Relaxed point defects in BSe (C2/m)

Each is one defect in a periodic cell, named by the atoms that it adds and removes. Nearby atoms may have rearranged, and its site needn't be the most stable one. Unless it was free, the lattice is the bulk crystal's, which may come from another functional.

One interstitial B atom (B37Se36, charge -3), loosely relaxed in r2SCAN+rVV10:
73
Lattice="0 -9.752 0 4.4261 -4.876 8.1681 -10.5219 -4.876 8.3277" pbc="T T T"
Se -0.389 -9.769 2.736
Se -0.387 -6.484 2.735
Se -0.315 -3.25 2.655
B 0.774 -11.36 3.363
B 0.776 -4.884 3.361
B 0.712 -8.127 3.452
B -3.907 -11.376 4.916
B -3.905 -8.131 4.912
B -3.909 -4.886 4.914
Se -6.664 -6.507 5.346
Se 0.72 -11.39 5.434
Se -6.664 -9.769 5.35
Se 0.72 -4.876 5.434
Se 0.681 -8.134 5.513
Se -2.81 -13.005 5.634
Se -2.779 -9.745 5.599
Se -2.784 -6.507 5.605
B -5.405 -11.397 5.689
B -5.404 -8.139 5.69
B -5.407 -4.879 5.684
B 1.972 -13.011 5.786
B 1.956 -9.753 5.801
B 1.952 -6.518 5.801
B -3.577 -9.763 7.541
B -3.585 -6.494 7.544
B -3.634 -13.004 7.59
Se -4.926 -11.364 7.721
B 3.79 -11.398 7.705
Se -4.891 -8.136 7.701
B 3.774 -8.128 7.67
Se -4.945 -4.895 7.719
B 3.79 -4.858 7.705
Se 2.451 -13.006 7.791
Se 2.48 -9.768 7.805
Se 2.474 -6.5 7.806
Se -7.534 -12.917 7.95
Se -1.085 -8.121 8.609
Se -1.109 -14.616 8.653
Se -1.109 -11.383 8.654
B -2.435 -13.006 8.791
B -2.399 -9.75 8.758
B -2.403 -6.502 8.757
Se -8.718 -9.789 8.908
Se -8.718 -6.445 8.914
B -9.975 -8.123 9.029
B -9.976 -14.452 9.067
B -9.987 -11.551 9.081
B -9.051 -13 9.295
B -0.586 -8.118 10.616
B -0.631 -14.622 10.673
B -0.63 -11.368 10.673
Se -3.216 -9.743 10.714
Se -3.213 -6.516 10.715
Se -3.248 -13.006 10.754
B -8.404 -13.001 10.887
B -8.247 -9.764 10.913
B -8.249 -6.472 10.918
Se 0.637 -16.241 11.016
Se 0.616 -12.996 11.021
Se 0.636 -9.751 11.014
Se -7.057 -14.579 11.262
Se -7.053 -11.411 11.262
Se -7 -8.119 11.272
B -2.126 -14.631 11.447
B -2.127 -11.371 11.444
B -2.054 -8.126 11.387
B -7.09 -14.636 13.316
B -7.091 -11.372 13.32
B -7.053 -8.13 13.338
Se -2.229 -8.14 13.424
Se -5.944 -16.246 14.041
Se -5.971 -13 14.023
Se -5.946 -9.756 14.046

One interstitial B atom (B37Se36, charge +2, atomic moments summing to 0.6 μB), loosely relaxed in r2SCAN+rVV10:
73
Lattice="0 -9.752 0 4.4261 -4.876 8.1681 -10.5219 -4.876 8.3277" pbc="T T T"
Se -0.092 -9.74 2.546
Se -0.094 -6.497 2.54
Se -0.093 -3.256 2.548
B 1.031 -8.106 3.243
B 1.029 -4.878 3.243
B 1.012 -11.37 3.255
B -4.061 -11.376 5.075
B -4.04 -8.126 5.05
B -4.046 -4.881 5.05
Se 0.899 -11.378 5.319
Se 0.914 -8.122 5.304
Se 0.912 -4.886 5.302
Se -6.826 -9.743 5.498
Se -6.797 -6.51 5.46
Se -6.832 -3.262 5.489
B 2.175 -6.504 5.631
B 2.152 -13.007 5.665
B -5.631 -11.362 5.673
B 2.154 -9.755 5.665
Se -2.952 -12.988 5.768
Se -2.939 -9.759 5.761
B -5.536 -8.128 5.82
Se -2.918 -6.497 5.756
B -5.542 -4.888 5.816
B 3.941 -11.372 7.551
B 3.945 -8.125 7.554
B 3.946 -4.867 7.553
B -3.729 -13.034 7.709
Se 2.636 -13.003 7.688
B -3.724 -9.723 7.7
Se 2.635 -9.749 7.689
B -3.743 -6.501 7.707
Se 2.648 -6.499 7.659
Se -5.051 -8.129 7.838
Se -5.057 -4.887 7.837
Se -5.005 -11.382 8.022
Se -1.249 -14.629 8.806
Se -8.503 -12.997 8.76
Se -1.222 -11.381 8.75
Se -8.505 -9.738 8.759
Se -1.25 -8.122 8.798
Se -8.503 -6.493 8.781
B -9.811 -14.63 8.918
B -2.53 -13.01 8.891
B -9.813 -11.373 8.917
B -2.52 -9.758 8.88
B -9.812 -8.114 8.919
B -2.56 -6.502 8.927
B -4.859 -11.374 10.185
B -0.768 -14.613 10.818
B -8.003 -13.052 10.755
Se -3.459 -12.934 10.797
B -0.764 -11.38 10.79
Se -3.441 -9.848 10.782
B -8.006 -9.675 10.754
B -0.78 -8.145 10.808
B -8.02 -6.488 10.794
Se -3.386 -6.499 10.896
Se 0.486 -16.261 11.164
Se -6.757 -14.633 11.158
Se 0.49 -13 11.154
Se -6.775 -11.364 11.156
Se 0.481 -9.754 11.151
Se -6.757 -8.099 11.158
B -2.262 -11.394 11.568
B -2.24 -7.987 11.643
B -2.22 -14.764 11.663
B -6.872 -14.63 13.222
B -6.873 -8.121 13.222
B -6.795 -11.376 13.262
Se -5.764 -16.248 13.923
Se -5.731 -13.014 13.927
Se -5.732 -9.73 13.925

One interstitial B atom (B37Se36, charge -2, atomic moments summing to 0.6 μB), loosely relaxed in r2SCAN+rVV10:
73
Lattice="0 -9.752 0 4.4261 -4.876 8.1681 -10.5219 -4.876 8.3277" pbc="T T T"
Se -0.33 -3.246 2.648
Se -0.396 -9.773 2.718
Se -0.4 -6.476 2.716
B 0.767 -11.363 3.355
B 0.71 -8.123 3.379
B 0.764 -4.878 3.354
B -3.879 -11.377 4.923
B -3.89 -8.132 4.923
B -3.883 -4.886 4.923
Se -6.61 -3.262 5.298
Se 0.708 -11.387 5.42
Se -6.645 -9.769 5.365
Se 0.693 -8.133 5.448
Se -6.646 -6.507 5.364
Se 0.707 -4.878 5.42
Se -2.768 -13.006 5.624
Se -2.757 -9.743 5.611
Se -2.76 -6.511 5.61
B -5.37 -11.386 5.704
B -5.386 -8.139 5.704
B -5.374 -4.891 5.704
B 1.955 -13.011 5.771
B 1.946 -9.755 5.778
B 1.944 -6.514 5.778
B -3.581 -13.003 7.582
B -3.555 -9.761 7.555
B -3.557 -6.499 7.555
Se -4.865 -11.364 7.727
B 3.745 -11.389 7.695
Se -4.867 -8.136 7.716
B 3.745 -8.126 7.657
Se -4.872 -4.9 7.726
B 3.747 -4.861 7.692
Se 2.419 -13.003 7.778
Se 2.441 -9.758 7.788
Se 2.441 -6.504 7.787
Se -7.559 -12.98 8.052
Se -1.073 -8.122 8.647
Se -1.096 -14.619 8.675
Se -1.089 -11.377 8.673
B -2.405 -13.001 8.804
B -2.385 -9.749 8.781
B -2.386 -6.508 8.78
Se -8.751 -9.786 8.896
Se -8.749 -6.446 8.9
B -10.007 -8.122 9.02
B -10.027 -14.482 9.068
B -10.037 -11.514 9.079
B -9.136 -12.995 9.197
B -0.625 -14.625 10.693
B -0.625 -11.367 10.692
Se -3.219 -9.746 10.735
B -0.593 -8.119 10.658
Se -3.221 -6.514 10.734
B -8.367 -12.993 10.839
Se -3.244 -13.007 10.757
B -8.263 -9.758 10.898
B -8.26 -6.471 10.9
Se 0.641 -16.246 11.029
Se 0.619 -12.997 11.033
Se 0.641 -9.75 11.03
Se -7.043 -14.588 11.246
Se -7.046 -11.394 11.244
Se -7.017 -8.118 11.261
B -2.078 -8.126 11.422
B -2.123 -14.63 11.462
B -2.123 -11.376 11.46
B -7.094 -14.631 13.307
B -7.095 -11.375 13.307
B -7.068 -8.127 13.328
Se -5.963 -16.243 14.037
Se -5.974 -12.999 14.016
Se -5.965 -9.754 14.039

One interstitial Se atom (B36Se37, charge +2), relaxed in r2SCAN+rVV10:
73
Lattice="0 -9.752 0 4.4261 -4.876 8.1681 -10.5219 -4.876 8.3277" pbc="T T T"
Se -0.351 -9.881 2.614
Se -0.342 -6.597 2.613
Se -0.307 -3.355 2.616
B 0.789 -11.479 3.326
B 0.706 -8.249 3.343
B 0.764 -4.984 3.335
B -3.795 -11.284 4.866
B -3.815 -8.037 4.897
B -3.807 -4.791 4.895
Se -6.575 -9.673 5.34
Se -6.561 -6.405 5.345
Se -6.566 -3.167 5.319
Se 0.708 -11.487 5.378
Se 0.682 -8.242 5.4
Se 0.701 -4.975 5.387
Se -2.688 -12.914 5.575
B -5.321 -11.299 5.579
Se -2.691 -9.651 5.587
Se -2.704 -6.415 5.601
B 1.961 -13.108 5.725
B 1.944 -9.863 5.74
B -5.31 -8.04 5.677
B -5.3 -4.784 5.677
B 1.911 -6.614 5.774
B -3.488 -12.918 7.521
B -3.491 -9.617 7.545
B 3.745 -11.478 7.607
Se -4.766 -11.265 7.564
B 3.741 -8.233 7.628
B -3.512 -6.406 7.553
B 3.738 -4.975 7.62
Se 2.441 -13.106 7.741
Se -4.826 -8.031 7.697
Se -4.809 -4.782 7.689
Se 2.442 -9.858 7.753
Se 2.438 -6.605 7.775
Se -1.021 -14.533 8.633
Se -0.999 -11.257 8.633
Se -1.013 -8.02 8.638
B -2.276 -12.89 8.71
Se -8.71 -9.854 8.837
B -2.316 -9.643 8.769
Se -8.705 -6.596 8.842
B -2.33 -6.41 8.769
Se -8.725 -13.104 8.868
B -10.029 -14.742 8.992
B -10.03 -11.481 8.991
B -10.01 -8.223 8.984
Se -5.241 -12.046 10.128
B -0.539 -14.509 10.648
Se -2.978 -12.892 10.741
B -0.507 -11.265 10.653
Se -3.111 -9.626 10.74
B -0.517 -8.015 10.65
Se -3.159 -6.421 10.726
B -8.265 -9.765 10.841
B -8.328 -13.175 10.886
B -8.243 -6.604 10.862
Se 0.713 -16.141 10.978
Se 0.712 -12.905 11.005
Se 0.725 -9.645 11.007
Se -7.017 -14.727 11.234
Se -6.966 -8.219 11.211
Se -7.256 -11.502 11.382
B -2.009 -8.024 11.431
B -2.031 -14.621 11.473
B -1.992 -11.209 11.462
B -7.08 -14.738 13.295
B -7.064 -8.228 13.281
B -7.066 -11.486 13.401
Se -5.944 -16.35 13.979
Se -5.952 -13.109 13.997
Se -5.943 -9.848 13.992

One interstitial Se atom (B36Se37, charge -2), loosely relaxed in r2SCAN+rVV10:
73
Lattice="0 -9.752 0 4.4261 -4.876 8.1681 -10.5219 -4.876 8.3277" pbc="T T T"
Se -0.434 -9.764 2.645
Se -0.442 -3.188 2.63
Se -0.422 -6.483 2.669
B 0.699 -11.353 3.347
B 0.647 -8.109 3.386
B 0.649 -4.852 3.392
B -3.687 -11.396 4.784
B -3.744 -8.142 4.872
B -3.748 -4.892 4.874
Se -6.442 -9.794 5.265
Se -6.498 -6.526 5.3
Se -6.451 -3.252 5.268
Se 0.644 -11.363 5.413
Se 0.601 -8.126 5.444
Se 0.601 -4.843 5.443
B -5.17 -11.391 5.505
Se -2.625 -13.029 5.557
Se -2.621 -9.75 5.562
B -5.238 -8.15 5.649
Se -2.655 -6.512 5.597
B -5.241 -4.897 5.652
B 1.878 -12.991 5.771
B 1.881 -9.735 5.767
B 1.801 -6.482 5.843
B -3.453 -13.003 7.521
Se -4.742 -11.401 7.507
B -3.456 -9.785 7.515
B -3.469 -6.515 7.553
B 3.674 -11.359 7.656
Se -4.767 -8.16 7.671
B 3.659 -8.097 7.665
Se -4.767 -4.886 7.675
B 3.661 -4.862 7.67
Se 2.37 -12.983 7.783
Se 2.367 -9.742 7.78
Se 2.363 -6.492 7.86
Se -0.95 -14.656 8.601
Se -0.982 -11.388 8.626
Se -0.966 -8.139 8.603
B -2.28 -13.022 8.759
B -2.292 -9.773 8.758
B -2.266 -6.52 8.753
Se -8.796 -12.962 8.918
Se -8.799 -9.731 8.919
Se -8.801 -6.47 8.899
B -10.107 -14.605 9.044
B -10.101 -11.355 9.039
B -10.117 -8.093 9.041
Se -5.282 -11.588 10.195
B -0.39 -14.674 10.606
B -0.477 -11.385 10.634
B -0.412 -8.111 10.61
Se -2.997 -13.088 10.713
Se -3.038 -9.726 10.721
Se -3.028 -6.52 10.719
B -8.317 -6.464 10.921
Se 0.894 -6.519 10.9
B -8.4 -12.993 10.958
Se 0.788 -13.001 10.985
Se 0.78 -9.771 10.986
B -8.414 -9.681 10.952
Se -7.061 -14.578 11.261
Se -7.071 -8.106 11.263
B -1.847 -14.679 11.401
B -1.969 -11.398 11.399
Se -7.369 -11.327 11.441
B -1.885 -8.126 11.388
B -7.146 -14.595 13.322
B -7.147 -8.115 13.33
B -7.248 -11.354 13.43
Se -6.029 -16.231 14.028
Se -6.057 -12.959 14.026
Se -6.052 -9.738 14.037

One interstitial Se atom (B36Se37, charge -1, atomic moments summing to 0.5 μB), loosely relaxed in r2SCAN+rVV10:
73
Lattice="0 -9.752 0 4.4261 -4.876 8.1681 -10.5219 -4.876 8.3277" pbc="T T T"
Se -0.384 -9.757 2.696
Se -0.372 -6.487 2.697
Se -0.377 -3.215 2.697
B 0.757 -11.356 3.39
B 0.697 -8.128 3.41
B 0.703 -4.84 3.41
B -3.721 -11.396 4.798
B -3.784 -8.126 4.853
B -3.784 -4.91 4.857
Se -6.505 -9.783 5.289
Se -6.542 -6.522 5.305
Se -6.51 -3.265 5.289
Se 0.686 -11.367 5.446
B -5.238 -11.397 5.501
Se -2.633 -9.742 5.513
Se 0.655 -8.125 5.474
Se 0.66 -4.856 5.474
Se -2.634 -3.29 5.51
B -5.269 -8.144 5.644
Se -2.683 -6.515 5.572
B -5.27 -4.904 5.647
B 1.927 -12.993 5.799
B 1.924 -9.742 5.799
B 1.875 -6.493 5.865
Se -4.557 -11.4 7.408
B -3.398 -13.055 7.459
B -3.397 -9.741 7.461
B -3.49 -6.52 7.53
B 3.711 -11.357 7.684
Se -4.783 -8.152 7.66
B 3.692 -8.111 7.708
Se -4.778 -4.892 7.671
B 3.694 -4.858 7.704
Se 2.406 -12.984 7.815
Se 2.405 -9.746 7.816
Se 2.394 -6.488 7.867
Se -0.991 -14.647 8.621
Se -1.002 -11.386 8.62
Se -0.988 -8.133 8.619
B -2.284 -13.026 8.736
B -2.286 -9.762 8.733
B -2.303 -6.518 8.747
Se -8.773 -12.986 8.948
Se -8.771 -9.722 8.946
Se -8.771 -6.476 8.928
B -10.076 -14.606 9.079
B -10.062 -11.358 9.068
B -10.074 -8.109 9.081
Se -5.739 -11.402 9.443
B -0.491 -14.649 10.627
B -0.531 -11.387 10.636
B -0.493 -8.126 10.626
Se -3.116 -13.052 10.7
Se -3.114 -9.741 10.698
Se -3.113 -6.522 10.705
B -8.269 -6.473 10.945
Se 0.776 -6.511 10.91
B -8.338 -13.008 10.978
Se 0.725 -13.002 10.976
Se 0.725 -9.773 10.975
B -8.334 -9.696 10.977
Se -7.018 -14.59 11.287
Se -7.018 -8.114 11.289
B -1.983 -14.645 11.397
B -2.03 -11.388 11.397
B -1.983 -8.143 11.392
Se -7.228 -11.351 11.458
B -7.103 -14.61 13.359
B -7.101 -8.113 13.359
B -7.146 -11.362 13.474
Se -5.986 -16.232 14.056
Se -6.002 -12.981 14.083
Se -5.998 -9.736 14.083

B in place of one Se atom (B37Se35, charge +1), relaxed in r2SCAN+rVV10:
72
Lattice="0 -9.752 0 4.4261 -4.876 8.1681 -10.5219 -4.876 8.3277" pbc="T T T"
Se -0.266 -9.752 2.542
Se -0.199 -6.5 2.526
Se -0.199 -3.247 2.52
B 0.884 -4.861 3.239
B 0.861 -11.353 3.261
B 0.863 -8.127 3.256
B -3.936 -11.389 4.978
B -3.935 -8.137 4.977
B -3.936 -4.887 4.986
Se 0.803 -11.385 5.319
Se 0.807 -8.135 5.314
Se 0.853 -4.883 5.285
Se -6.682 -9.761 5.407
Se -6.685 -6.513 5.411
Se -6.684 -3.259 5.412
B 2.078 -9.764 5.629
Se -2.833 -13.009 5.691
B 2.055 -12.995 5.678
Se -2.834 -9.756 5.688
Se -2.831 -6.503 5.691
B 2.059 -6.52 5.669
B -5.437 -11.385 5.766
B -5.438 -8.135 5.766
B -5.446 -4.885 5.775
B 3.872 -11.372 7.518
B 3.882 -8.127 7.507
B 3.855 -4.876 7.532
B -3.652 -13.007 7.653
Se 2.556 -12.996 7.686
B -3.654 -9.756 7.651
Se 2.575 -9.75 7.654
B -3.652 -6.504 7.653
Se 2.561 -6.509 7.676
Se -4.957 -11.384 7.786
Se -4.957 -8.132 7.785
Se -4.962 -4.882 7.794
Se -1.153 -14.629 8.712
Se -1.157 -11.379 8.716
Se -1.157 -8.128 8.715
Se -8.593 -13.023 8.805
Se -8.579 -9.752 8.755
Se -8.586 -6.47 8.809
B -9.906 -14.626 8.901
B -2.461 -13.007 8.86
B -9.886 -11.389 8.891
B -2.463 -9.756 8.858
B -9.873 -8.11 8.882
B -2.461 -6.504 8.859
B -0.677 -14.628 10.732
B -0.68 -11.376 10.734
B -0.681 -8.125 10.733
B -8.104 -13.16 10.843
Se -3.292 -13.007 10.817
B -8.102 -9.762 10.76
Se -3.295 -9.756 10.817
Se -3.293 -6.504 10.817
B -8.101 -16.116 10.852
Se 0.567 -16.252 11.089
Se 0.568 -12.998 11.089
Se 0.56 -9.748 11.094
Se -6.946 -11.426 11.166
Se -6.954 -8.069 11.177
B -7.483 -14.621 11.439
B -2.179 -14.623 11.52
B -2.185 -11.374 11.521
B -2.187 -8.122 11.522
B -6.979 -14.658 13.059
B -6.95 -11.405 13.194
B -6.953 -8.135 13.202
Se -5.872 -16.247 13.871
Se -5.869 -13.031 13.856
Se -5.864 -9.757 13.897

B in place of one Se atom (B37Se35, charge -1), loosely relaxed in r2SCAN+rVV10:
72
Lattice="0 -9.752 0 4.4261 -4.876 8.1681 -10.5219 -4.876 8.3277" pbc="T T T"
Se -0.191 -6.503 2.537
Se -0.189 -3.25 2.527
Se -0.247 -9.753 2.556
B 0.915 -11.358 3.25
B 0.921 -4.873 3.245
B 0.91 -8.136 3.252
B -3.942 -11.381 4.982
B -3.942 -8.131 4.982
B -3.948 -4.88 4.989
Se 0.803 -11.385 5.325
Se 0.8 -8.137 5.328
Se 0.812 -4.883 5.319
Se -6.692 -9.756 5.415
Se -6.698 -6.507 5.417
Se -6.695 -3.256 5.418
B 2.074 -9.762 5.643
Se -2.83 -13.004 5.691
B 2.067 -13.01 5.66
Se -2.826 -9.752 5.689
Se -2.83 -6.502 5.69
B 2.066 -6.516 5.659
B -5.438 -11.385 5.756
B -5.438 -8.133 5.758
B -5.443 -4.885 5.765
B 3.875 -11.371 7.527
B 3.881 -8.136 7.524
B 3.862 -4.879 7.544
B -3.651 -13.006 7.646
B -3.648 -9.75 7.643
B -3.652 -6.501 7.644
Se 2.554 -13.007 7.68
Se 2.564 -9.755 7.677
Se 2.557 -6.514 7.679
Se -4.953 -11.381 7.776
Se -4.959 -8.132 7.779
Se -4.965 -4.883 7.793
Se -1.156 -14.625 8.725
Se -1.157 -11.374 8.723
Se -1.154 -8.123 8.725
Se -8.595 -13.022 8.828
Se -8.579 -9.753 8.785
Se -8.59 -6.477 8.825
B -9.909 -14.63 8.923
B -2.467 -13.005 8.863
B -9.891 -11.389 8.909
B -2.465 -9.752 8.862
B -9.883 -8.119 8.905
B -2.466 -6.503 8.86
B -0.673 -14.619 10.745
B -0.681 -11.373 10.745
B -0.68 -8.117 10.747
Se -3.296 -13.009 10.814
Se -3.292 -9.752 10.815
B -8.097 -9.748 10.814
Se -3.289 -6.495 10.811
B -8.058 -16.101 10.861
B -8.064 -13.147 10.87
Se 0.584 -16.248 11.082
Se 0.585 -12.995 11.083
Se 0.572 -9.747 11.09
Se -6.863 -11.413 11.165
Se -6.865 -8.085 11.162
B -7.437 -14.624 11.44
B -2.169 -14.624 11.519
B -2.177 -11.376 11.52
B -2.177 -8.122 11.52
B -6.985 -14.636 13.07
B -6.958 -11.39 13.212
B -6.959 -8.127 13.211
Se -5.869 -16.24 13.885
Se -5.867 -13.025 13.878
Se -5.843 -9.754 13.919

B in place of one Se atom (B37Se35, charge -3), loosely relaxed in r2SCAN+rVV10:
72
Lattice="0 -9.752 0 4.4261 -4.876 8.1681 -10.5219 -4.876 8.3277" pbc="T T T"
Se -0.235 -9.76 2.62
Se -0.251 -6.521 2.644
Se -0.241 -3.254 2.676
B 0.896 -11.382 3.331
B 0.894 -8.13 3.324
B 0.881 -4.883 3.321
B -3.928 -11.383 4.944
B -3.928 -8.13 4.943
B -3.92 -4.883 4.928
Se 0.861 -11.353 5.374
Se -6.683 -9.762 5.374
Se 0.849 -8.177 5.374
Se -6.677 -6.509 5.357
Se 0.853 -4.9 5.37
Se -6.674 -3.263 5.358
Se -2.808 -13.012 5.645
Se -2.811 -9.754 5.643
Se -2.81 -6.498 5.643
B 2.08 -12.986 5.703
B -5.422 -11.389 5.718
B -5.423 -8.139 5.715
B 2.093 -6.564 5.698
B -5.414 -4.887 5.691
B 2.156 -9.757 5.843
B 2.822 -9.77 7.395
B -3.62 -13.023 7.603
B -3.626 -9.755 7.6
B -3.632 -6.493 7.605
B 3.774 -4.892 7.605
Se 2.504 -12.984 7.72
Se -4.931 -11.386 7.734
B 3.661 -11.178 7.734
Se -4.939 -8.138 7.739
Se 2.487 -6.552 7.715
Se -4.939 -4.888 7.728
B 3.564 -8.372 7.855
Se -1.149 -14.622 8.69
Se -1.112 -11.359 8.659
Se -1.117 -8.129 8.666
Se -8.703 -12.983 8.821
B -2.446 -13.013 8.826
B -2.426 -9.751 8.805
Se -8.711 -9.748 8.838
Se -8.725 -6.537 8.818
B -2.456 -6.489 8.827
B -9.981 -14.636 8.968
B -10.023 -11.355 8.984
B -10.064 -8.162 9.015
B -0.668 -14.619 10.708
B -0.652 -11.358 10.685
B -0.653 -8.129 10.687
B -8.156 -13.006 10.829
Se -3.285 -13.007 10.77
B -8.17 -9.752 10.829
Se -3.261 -9.756 10.762
B -8.16 -6.494 10.83
Se -3.283 -6.497 10.766
Se 0.592 -16.247 11.048
Se 0.595 -12.995 11.046
Se 0.622 -9.745 11.007
Se -6.905 -14.634 11.153
Se -6.912 -11.361 11.163
Se -6.914 -8.137 11.174
B -2.172 -14.622 11.47
B -2.148 -11.371 11.457
B -2.148 -8.133 11.462
B -6.914 -14.623 13.28
B -6.922 -11.433 13.254
B -6.938 -8.103 13.259
Se -5.702 -13.005 13.765
Se -5.763 -16.263 13.854
Se -5.871 -9.759 13.981

B in place of one Se atom (B37Se35, charge -2, atomic moments summing to 0.5 μB), loosely relaxed in r2SCAN+rVV10:
72
Lattice="0 -9.752 0 4.4261 -4.876 8.1681 -10.5219 -4.876 8.3277" pbc="T T T"
Se -0.199 -6.497 2.539
Se -0.193 -3.262 2.536
Se -0.22 -9.756 2.551
B 0.931 -11.351 3.241
B 0.932 -8.15 3.24
B 0.919 -4.876 3.238
B -3.948 -11.381 4.983
B -3.947 -8.132 4.987
B -3.953 -4.874 4.989
Se 0.818 -11.388 5.313
Se 0.82 -8.138 5.314
Se 0.822 -4.888 5.311
Se -6.701 -9.761 5.409
Se -6.704 -6.508 5.409
Se -6.706 -3.256 5.412
B 2.083 -9.764 5.647
Se -2.833 -13.005 5.688
B 2.072 -13.014 5.664
Se -2.832 -9.749 5.683
Se -2.836 -6.5 5.692
B 2.073 -6.517 5.663
B -5.443 -11.389 5.751
B -5.445 -8.137 5.753
B -5.451 -4.881 5.76
B 3.884 -11.376 7.536
B 3.883 -8.133 7.533
B 3.874 -4.88 7.542
B -3.653 -13.002 7.647
B -3.653 -9.753 7.645
B -3.654 -6.507 7.647
Se 2.565 -13.008 7.683
Se 2.574 -9.759 7.693
Se 2.566 -6.511 7.683
Se -4.958 -11.384 7.778
Se -4.957 -8.138 7.775
Se -4.96 -4.879 7.782
Se -1.164 -14.624 8.718
Se -1.165 -11.373 8.72
Se -1.165 -8.115 8.718
Se -8.586 -13.016 8.827
Se -8.589 -9.748 8.801
Se -8.585 -6.477 8.829
B -9.891 -14.629 8.912
B -2.471 -12.998 8.865
B -9.888 -11.393 8.92
B -2.472 -9.748 8.866
B -9.884 -8.113 8.915
B -2.47 -6.505 8.865
B -0.682 -14.619 10.743
B -0.685 -11.372 10.741
B -0.685 -8.109 10.743
Se -3.303 -13.005 10.816
Se -3.3 -9.752 10.814
B -8.089 -9.747 10.823
Se -3.305 -6.502 10.818
B -8.051 -16.088 10.868
B -8.05 -13.158 10.869
Se 0.582 -16.244 11.084
Se 0.578 -12.995 11.086
Se 0.567 -9.743 11.091
Se -6.872 -11.413 11.165
Se -6.875 -8.084 11.168
B -7.418 -14.62 11.435
B -2.178 -14.628 11.512
B -2.182 -11.379 11.51
B -2.18 -8.11 11.512
B -6.999 -14.636 13.07
B -6.953 -11.397 13.213
B -6.954 -8.122 13.215
Se -5.87 -16.235 13.897
Se -5.871 -13.03 13.893
Se -5.846 -9.756 13.916

Se in place of one B atom (B35Se37, charge +1), loosely relaxed in r2SCAN+rVV10:
72
Lattice="0 -9.752 0 4.4261 -4.876 8.1681 -10.5219 -4.876 8.3277" pbc="T T T"
Se -0.268 -9.738 2.571
Se -0.249 -3.23 2.634
Se -0.266 -6.473 2.678
B 0.893 -11.335 3.24
B 0.872 -8.126 3.244
B 0.88 -4.847 3.334
B -3.923 -11.38 4.966
B -3.921 -8.135 4.969
B -3.899 -4.882 4.952
Se 0.856 -11.365 5.301
Se 0.843 -8.187 5.295
Se -6.676 -9.761 5.393
Se -6.659 -6.505 5.387
Se 0.772 -4.883 5.383
Se -6.659 -3.269 5.385
B 2.094 -9.777 5.643
Se -2.797 -12.996 5.662
B 2.042 -13.023 5.737
B -5.421 -11.391 5.74
Se -2.807 -9.755 5.671
B -5.42 -8.137 5.742
Se -2.797 -6.51 5.666
B 2.014 -6.528 5.705
B -5.399 -4.887 5.718
B -3.625 -13.001 7.614
B -3.635 -9.754 7.623
Se 2.512 -9.752 7.621
B 3.77 -8.107 7.635
B -3.625 -6.507 7.617
B 3.732 -4.895 7.602
B 3.742 -11.43 7.703
Se 2.438 -6.526 7.736
Se -4.919 -4.884 7.728
Se 2.408 -13.032 7.779
Se -4.94 -11.386 7.759
Se -4.94 -8.131 7.763
Se -1.144 -14.625 8.706
Se -8.766 -12.933 8.745
Se -1.142 -11.373 8.701
Se -1.145 -8.121 8.7
B -2.446 -13.003 8.833
B -2.45 -9.752 8.835
Se -8.72 -6.527 8.761
B -2.448 -6.502 8.836
B -10.009 -14.623 8.943
Se -8.699 -9.74 8.862
B -10.008 -8.14 9.008
B -10.057 -11.332 9.068
Se -6.954 -14.523 10.586
B -0.654 -14.619 10.724
B -8.194 -12.948 10.731
B -0.649 -11.371 10.719
B -0.652 -8.117 10.718
B -8.156 -6.461 10.745
Se -3.265 -13.003 10.793
Se -3.265 -9.755 10.791
Se -3.266 -6.5 10.795
B -8.149 -9.705 10.877
Se 0.596 -16.245 11.071
Se 0.599 -12.998 11.076
Se 0.605 -9.745 11.055
Se -6.907 -11.356 11.177
Se -6.872 -8.058 11.226
B -2.151 -14.624 11.497
B -2.147 -11.373 11.492
B -2.15 -8.126 11.491
Se -6.501 -14.722 13.019
B -7.02 -11.38 13.252
B -6.968 -8.152 13.321
Se -5.927 -9.802 13.976
Se -5.729 -12.756 14.118
Se -5.655 -16.652 14.355

Se in place of one B atom (B35Se37, charge -1), loosely relaxed in r2SCAN+rVV10:
72
Lattice="0 -9.752 0 4.4261 -4.876 8.1681 -10.5219 -4.876 8.3277" pbc="T T T"
Se -0.271 -9.733 2.551
Se -0.252 -3.253 2.624
Se -0.257 -6.473 2.695
B 0.879 -8.127 3.247
B 0.862 -11.344 3.256
B 0.897 -4.852 3.341
B -3.895 -4.875 4.948
B -3.919 -11.376 4.965
B -3.925 -8.126 4.97
Se 0.736 -11.39 5.319
Se 0.861 -8.197 5.286
Se -6.678 -9.756 5.4
Se -6.661 -6.492 5.394
Se 0.818 -4.902 5.384
Se -6.657 -3.263 5.388
B 2.086 -9.852 5.592
Se -2.79 -12.993 5.661
B 2.025 -12.982 5.736
B -5.416 -11.383 5.737
Se -2.808 -9.746 5.671
B -5.421 -8.129 5.743
B 2.072 -6.56 5.692
Se -2.793 -6.504 5.665
B -5.391 -4.882 5.714
B -3.621 -12.996 7.614
Se 2.513 -9.755 7.584
B -3.635 -9.747 7.625
B 3.843 -8.099 7.562
B -3.622 -6.501 7.616
B 3.742 -4.895 7.563
B 3.727 -11.409 7.717
Se 2.464 -6.542 7.729
Se -4.914 -4.878 7.727
Se 2.405 -13.021 7.784
Se -4.939 -11.381 7.759
Se -4.942 -8.125 7.765
Se -1.142 -14.617 8.71
Se -8.782 -12.917 8.744
Se -1.141 -11.366 8.703
Se -1.142 -8.116 8.699
B -2.448 -12.996 8.843
B -2.451 -9.747 8.842
Se -8.732 -6.543 8.782
B -2.448 -6.497 8.842
B -10.006 -14.626 8.908
Se -8.704 -9.747 8.874
B -10.013 -8.149 8.997
B -10.073 -11.324 9.073
Se -6.99 -14.503 10.574
B -0.655 -14.613 10.728
B -8.19 -12.944 10.728
B -0.653 -11.364 10.721
B -0.651 -8.112 10.717
B -8.186 -6.451 10.748
Se -3.269 -12.999 10.799
Se -3.267 -9.748 10.796
Se -3.269 -6.495 10.799
B -8.129 -9.716 10.885
Se 0.609 -9.741 11.05
Se 0.601 -16.241 11.069
Se 0.6 -12.991 11.076
Se -6.906 -11.371 11.193
Se -6.906 -8.036 11.25
B -2.151 -14.619 11.502
B -2.148 -11.368 11.498
B -2.147 -8.12 11.492
Se -6.693 -15.024 12.908
B -6.937 -11.427 13.291
B -6.973 -8.088 13.342
Se -5.969 -9.77 13.929
Se -5.582 -12.621 14.238
Se -5.623 -16.637 14.425
